Relaxed structures from a DFT study of the etch step (*Si)SiCl3 + Cl2(g) → *SiCl + SiCl4(g) (Cl2 breaking the last Si-Si back bond) on Si(111), with one H on each top Si atom

They can include metastable forms and reference structures, such as a clean host or a free molecule. Learned potentials proposed many of the starting structures, and made any amorphous part.

A slab (Cl3H17Si55), relaxed in r2SCAN+rVV10 with the first 27 atoms held:
75
Lattice="11.531 0 0 -5.7655 9.9861 0 0 0 25" pbc="T T F"
H 1.922 1.11 6
H 5.765 1.11 6
H 9.609 1.11 6
H 0 4.438 6
H 3.844 4.438 6
H 7.687 4.438 6
H -1.922 7.767 6
H 1.922 7.767 6
H 5.766 7.767 6
Si 1.922 1.11 7.496
Si 5.765 1.11 7.496
Si 9.609 1.11 7.496
Si 0 4.438 7.496
Si 3.844 4.438 7.496
Si 7.687 4.438 7.496
Si -1.922 7.767 7.496
Si 1.922 7.767 7.496
Si 5.766 7.767 7.496
Si 0 0 8.28
Si 3.844 0 8.28
Si 7.687 0 8.28
Si -1.922 3.329 8.28
Si 1.922 3.329 8.28
Si 5.766 3.329 8.28
Si -3.844 6.657 8.28
Si 0 6.657 8.28
Si 3.844 6.657 8.28
Si 3.844 0.007 10.625
Si 7.69 0.004 10.629
Si 11.527 0.002 10.628
Si 1.923 3.329 10.635
Si 5.766 3.331 10.635
Si 9.609 3.325 10.628
Si 0.004 6.655 10.624
Si 3.843 6.658 10.635
Si 7.682 6.656 10.625
Si 0 2.221 11.423
Si 3.845 2.224 11.433
Si 7.688 2.22 11.425
Si -1.922 5.549 11.395
Si 1.925 5.547 11.432
Si 5.763 5.547 11.433
Si -3.842 8.877 11.394
Si 0 8.876 11.394
Si 3.843 8.878 11.424
Si -1.922 5.555 13.733
Si -3.838 8.874 13.733
Si -0.005 8.876 13.732
Si 0.001 2.22 13.777
Si 3.846 2.208 13.796
Si 7.689 2.221 13.778
Si 1.911 5.556 13.793
Si 5.777 5.557 13.796
Si 3.842 8.878 13.779
Si 1.916 1.09 14.531
Si 5.775 1.09 14.533
Si 9.61 1.111 14.541
Si -0.022 4.443 14.531
Si 3.845 4.441 14.544
Si 7.71 4.444 14.534
Si -1.92 7.769 14.509
Si 1.905 7.784 14.531
Si 5.78 7.786 14.531
H 1.905 1.018 16.021
H 5.785 1.02 16.022
H 9.612 1.113 16.036
H -0.087 4.473 16.02
H 7.775 4.471 16.024
H -1.917 7.77 16.005
H 1.845 7.822 16.019
H 5.837 7.828 16.02
Si 3.84 4.44 16.889
Cl 2.196 3.487 17.655
Cl 5.485 3.492 17.66
Cl 3.839 6.34 17.657

A slab (Cl3H17Si55), relaxed in r2SCAN+rVV10 with the first 27 atoms held:
75
Lattice="11.531 0 0 -5.7655 9.9861 0 0 0 25" pbc="T T F"
H 1.922 1.11 6
H 5.765 1.11 6
H 9.609 1.11 6
H 0 4.438 6
H 3.844 4.438 6
H 7.687 4.438 6
H -1.922 7.767 6
H 1.922 7.767 6
H 5.766 7.767 6
Si 1.922 1.11 7.496
Si 5.765 1.11 7.496
Si 9.609 1.11 7.496
Si 0 4.438 7.496
Si 3.844 4.438 7.496
Si 7.687 4.438 7.496
Si -1.922 7.767 7.496
Si 1.922 7.767 7.496
Si 5.766 7.767 7.496
Si 0 0 8.28
Si 3.844 0 8.28
Si 7.687 0 8.28
Si -1.922 3.329 8.28
Si 1.922 3.329 8.28
Si 5.766 3.329 8.28
Si -3.844 6.657 8.28
Si 0 6.657 8.28
Si 3.844 6.657 8.28
Si 0.001 -0.001 10.624
Si 3.844 0.005 10.629
Si 7.687 -0.001 10.624
Si -1.921 3.329 10.624
Si 1.925 3.33 10.635
Si 5.762 3.33 10.635
Si 0.005 6.654 10.629
Si 3.844 6.653 10.635
Si 7.683 6.654 10.629
Si 0 2.219 11.405
Si 3.844 2.222 11.439
Si 7.689 2.218 11.406
Si -1.921 5.549 11.403
Si 1.926 5.546 11.439
Si 5.764 5.546 11.439
Si -3.841 8.875 11.403
Si -0.001 8.875 11.403
Si 3.844 8.876 11.406
Si -1.921 5.551 13.747
Si -3.84 8.874 13.747
Si -0.002 8.874 13.747
Si -0.003 2.216 13.751
Si 3.845 2.209 13.805
Si 7.692 2.216 13.751
Si 1.914 5.552 13.805
Si 5.775 5.551 13.805
Si 3.845 8.88 13.751
Si 1.905 1.097 14.527
Si 5.785 1.097 14.528
Si 9.611 1.108 14.52
Si -0.017 4.428 14.528
Si 7.708 4.427 14.528
Si -1.92 7.766 14.519
Si 1.922 7.788 14.527
Si 5.768 7.786 14.528
Si 3.845 4.437 14.569
H 1.853 1.061 16.017
H 5.836 1.061 16.019
H 9.611 1.109 16.015
H -0.072 4.4 16.018
H 7.765 4.4 16.018
H -1.92 7.766 16.015
H 1.916 7.85 16.018
H 5.773 7.847 16.018
Si 3.846 4.438 16.934
Cl 3.839 2.542 17.711
Cl 2.208 5.391 17.711
Cl 5.491 5.38 17.711

A slab (Cl3H17Si55), relaxed in r2SCAN+rVV10 with the first 27 atoms held:
75
Lattice="11.531 0 0 -5.7655 9.9861 0 0 0 27.5" pbc="T T F"
H 1.922 1.11 6
H 5.765 1.11 6
H 9.609 1.11 6
H 0 4.438 6
H 3.844 4.438 6
H 7.687 4.438 6
H -1.922 7.767 6
H 1.922 7.767 6
H 5.766 7.767 6
Si 1.922 1.11 7.496
Si 5.765 1.11 7.496
Si 9.609 1.11 7.496
Si 0 4.438 7.496
Si 3.844 4.438 7.496
Si 7.687 4.438 7.496
Si -1.922 7.767 7.496
Si 1.922 7.767 7.496
Si 5.766 7.767 7.496
Si 0 0 8.28
Si 3.844 0 8.28
Si 7.687 0 8.28
Si -1.922 3.329 8.28
Si 1.922 3.329 8.28
Si 5.766 3.329 8.28
Si -3.844 6.657 8.28
Si 0 6.657 8.28
Si 3.844 6.657 8.28
Si 3.843 0.006 10.623
Si 7.691 0.002 10.629
Si 11.528 0.001 10.628
Si -1.92 3.325 10.628
Si 1.923 3.327 10.636
Si 5.766 3.329 10.635
Si 0.006 6.654 10.623
Si 3.845 6.657 10.636
Si 7.684 6.654 10.624
Si 0.002 2.22 11.423
Si 3.844 2.221 11.432
Si 7.688 2.218 11.424
Si -1.92 5.549 11.392
Si 1.926 5.546 11.432
Si 5.765 5.545 11.432
Si -3.842 8.875 11.392
Si 0 8.876 11.39
Si 3.845 8.876 11.424
Si -1.92 5.553 13.73
Si -3.837 8.873 13.73
Si -0.003 8.873 13.728
Si 0.002 2.218 13.777
Si 3.845 2.204 13.796
Si 7.689 2.218 13.777
Si 1.913 5.554 13.795
Si 5.779 5.554 13.795
Si 3.845 8.875 13.779
Si 1.916 1.086 14.53
Si 5.776 1.086 14.529
Si 9.612 1.108 14.538
Si -0.021 4.441 14.529
Si 3.845 4.437 14.542
Si 7.712 4.442 14.529
Si -1.919 7.766 14.503
Si 1.908 7.783 14.529
Si 5.784 7.783 14.53
H 1.909 1.011 16.02
H 5.786 1.011 16.019
H 9.611 1.109 16.034
H -0.088 4.473 16.018
H 7.781 4.47 16.019
H -1.918 7.767 15.998
H 1.846 7.823 16.018
H 5.844 7.828 16.019
Si 3.846 4.436 16.886
Cl 5.496 3.489 17.649
Cl 3.839 6.337 17.65
Cl 2.199 3.485 17.65

A slab (Cl5H17Si55), relaxed in r2SCAN+rVV10 with the first 27 atoms held:
77
Lattice="11.531 0 0 -5.7655 9.9861 0 0 0 27.5" pbc="T T F"
H 1.922 1.11 6
H 5.765 1.11 6
H 9.609 1.11 6
H 0 4.438 6
H 3.844 4.438 6
H 7.687 4.438 6
H -1.922 7.767 6
H 1.922 7.767 6
H 5.766 7.767 6
Si 1.922 1.11 7.496
Si 5.765 1.11 7.496
Si 9.609 1.11 7.496
Si 0 4.438 7.496
Si 3.844 4.438 7.496
Si 7.687 4.438 7.496
Si -1.922 7.767 7.496
Si 1.922 7.767 7.496
Si 5.766 7.767 7.496
Si 0 0 8.28
Si 3.844 0 8.28
Si 7.687 0 8.28
Si -1.922 3.329 8.28
Si 1.922 3.329 8.28
Si 5.766 3.329 8.28
Si -3.844 6.657 8.28
Si 0 6.657 8.28
Si 3.844 6.657 8.28
Si 0 0.002 10.629
Si 3.843 0.005 10.624
Si 7.692 0 10.619
Si -1.919 3.328 10.63
Si 1.923 3.328 10.636
Si 5.763 3.332 10.637
Si 0.004 6.65 10.625
Si 3.844 6.654 10.637
Si 7.681 6.656 10.628
Si 0.002 2.218 11.426
Si 3.845 2.22 11.434
Si 7.688 2.217 11.407
Si 1.924 5.544 11.435
Si 5.764 5.548 11.445
Si -1.925 5.551 11.404
Si -3.84 8.875 11.403
Si 0.003 8.874 11.377
Si 3.844 8.877 11.411
Si -1.921 5.562 13.75
Si -3.835 8.874 13.745
Si 0.003 8.869 13.707
Si 0.002 2.218 13.781
Si 3.846 2.203 13.798
Si 7.689 2.198 13.756
Si 1.91 5.552 13.798
Si 5.77 5.56 13.816
Si 3.842 8.876 13.759
Si 1.917 1.089 14.54
Si 5.777 1.076 14.518
Si 9.612 1.103 14.532
Si -0.024 4.441 14.536
Si 7.707 4.42 14.502
Si -1.905 7.782 14.509
Si 1.911 7.784 14.524
Si 5.772 7.798 14.535
Si 3.84 4.433 14.555
H 1.912 1.025 16.03
H 5.803 0.985 16.005
H 9.598 1.1 16.027
H 7.774 4.33 16.007
H -0.098 4.471 16.024
H -1.836 7.837 15.997
H 1.858 7.833 16.014
H 5.774 7.896 16.019
Si 3.833 4.421 16.899
Cl 7.745 6.124 17.291
Cl 5.411 3.357 17.655
Cl 2.133 3.562 17.654
Cl 3.941 6.314 17.672
Cl -3.846 7.803 18.419

A slab (Cl5H17Si55), relaxed in r2SCAN+rVV10 with the first 27 atoms held:
77
Lattice="11.531 0 0 -5.7655 9.9861 0 0 0 27.5" pbc="T T F"
H 1.922 1.11 6
H 5.765 1.11 6
H 9.609 1.11 6
H 0 4.438 6
H 3.844 4.438 6
H 7.687 4.438 6
H -1.922 7.767 6
H 1.922 7.767 6
H 5.766 7.767 6
Si 1.922 1.11 7.496
Si 5.765 1.11 7.496
Si 9.609 1.11 7.496
Si 0 4.438 7.496
Si 3.844 4.438 7.496
Si 7.687 4.438 7.496
Si -1.922 7.767 7.496
Si 1.922 7.767 7.496
Si 5.766 7.767 7.496
Si 0 0 8.28
Si 3.844 0 8.28
Si 7.687 0 8.28
Si -1.922 3.329 8.28
Si 1.922 3.329 8.28
Si 5.766 3.329 8.28
Si -3.844 6.657 8.28
Si 0 6.657 8.28
Si 3.844 6.657 8.28
Si 0.001 0.002 10.63
Si 3.84 0.007 10.625
Si 7.689 0.005 10.62
Si -1.919 3.328 10.629
Si 1.922 3.33 10.636
Si 5.764 3.33 10.637
Si 0.005 6.654 10.624
Si 3.846 6.653 10.637
Si 7.683 6.652 10.628
Si 0.002 2.22 11.425
Si 3.843 2.222 11.435
Si 7.689 2.22 11.416
Si 1.925 5.547 11.433
Si 5.766 5.545 11.444
Si -1.919 5.55 11.4
Si -3.841 8.871 11.405
Si 0 8.88 11.377
Si 3.843 8.877 11.407
Si -1.916 5.554 13.742
Si -0.004 8.883 13.708
Si 0.003 2.218 13.78
Si 3.843 2.206 13.799
Si 7.688 2.219 13.765
Si 5.78 5.543 13.814
Si 1.912 5.556 13.796
Si -3.829 8.868 13.751
Si 3.826 8.887 13.756
Si 1.915 1.085 14.537
Si 5.777 1.091 14.526
Si 9.609 1.112 14.533
Si -0.016 4.44 14.537
Si 7.722 4.431 14.538
Si -1.898 7.769 14.51
Si 1.899 7.791 14.518
Si 5.76 7.789 14.497
Si 3.839 4.437 14.556
H 1.905 1.006 16.025
H 5.788 1.016 16.016
H 9.603 1.098 16.028
H 7.807 4.399 16.023
H -0.074 4.468 16.026
H -1.817 7.793 15.998
H 1.835 7.857 16.005
H 5.712 7.881 16.002
Si 3.824 4.439 16.899
Cl 7.236 7.038 17.326
Cl 2.229 3.399 17.654
Cl 5.517 3.586 17.671
Cl 3.691 6.337 17.656
Cl -2.885 6.23 18.534

A slab (Cl5H17Si55), relaxed in r2SCAN+rVV10 with the first 27 atoms held:
77
Lattice="11.531 0 0 -5.7655 9.9861 0 0 0 27.5" pbc="T T F"
H 1.922 1.11 6
H 5.765 1.11 6
H 9.609 1.11 6
H 0 4.438 6
H 3.844 4.438 6
H 7.687 4.438 6
H -1.922 7.767 6
H 1.922 7.767 6
H 5.766 7.767 6
Si 1.922 1.11 7.496
Si 5.765 1.11 7.496
Si 9.609 1.11 7.496
Si 0 4.438 7.496
Si 3.844 4.438 7.496
Si 7.687 4.438 7.496
Si -1.922 7.767 7.496
Si 1.922 7.767 7.496
Si 5.766 7.767 7.496
Si 0 0 8.28
Si 3.844 0 8.28
Si 7.687 0 8.28
Si -1.922 3.329 8.28
Si 1.922 3.329 8.28
Si 5.766 3.329 8.28
Si -3.844 6.657 8.28
Si 0 6.657 8.28
Si 3.844 6.657 8.28
Si 3.844 0.006 10.627
Si 7.69 0.003 10.629
Si 11.529 0.001 10.629
Si 1.924 3.329 10.635
Si 5.765 3.331 10.635
Si 9.608 3.326 10.624
Si 0.005 6.654 10.624
Si 3.843 6.658 10.635
Si 7.681 6.659 10.626
Si -0.002 2.222 11.415
Si 3.846 2.222 11.436
Si 7.688 2.22 11.421
Si -1.924 5.548 11.39
Si 1.925 5.546 11.433
Si 5.763 5.547 11.434
Si -3.841 8.878 11.404
Si 0.001 8.875 11.395
Si 3.844 8.877 11.424
Si -1.924 5.555 13.726
Si -3.836 8.877 13.747
Si -0.002 8.872 13.734
Si -0.003 2.222 13.764
Si 3.846 2.206 13.801
Si 7.692 2.223 13.772
Si 1.91 5.554 13.796
Si 5.776 5.557 13.798
Si 3.843 8.877 13.78
Si 1.908 1.1 14.529
Si 5.782 1.088 14.527
Si 9.612 1.112 14.536
Si -0.026 4.442 14.525
Si 3.845 4.438 14.547
Si 7.709 4.444 14.533
Si -1.916 7.763 14.51
Si 1.908 7.782 14.535
Si 5.78 7.786 14.534
H 5.82 1.021 16.016
H 1.866 1.061 16.016
H 9.617 1.117 16.032
H -0.1 4.469 16.014
H 7.772 4.469 16.025
H -1.898 7.732 16.003
H 1.85 7.818 16.024
H 5.83 7.827 16.023
Si 3.832 4.427 16.891
Cl 5.447 3.423 17.667
Cl 2.157 3.53 17.655
Cl 3.896 6.324 17.669
Cl 3.865 0.106 18.009
Cl -3.558 9.008 18.229
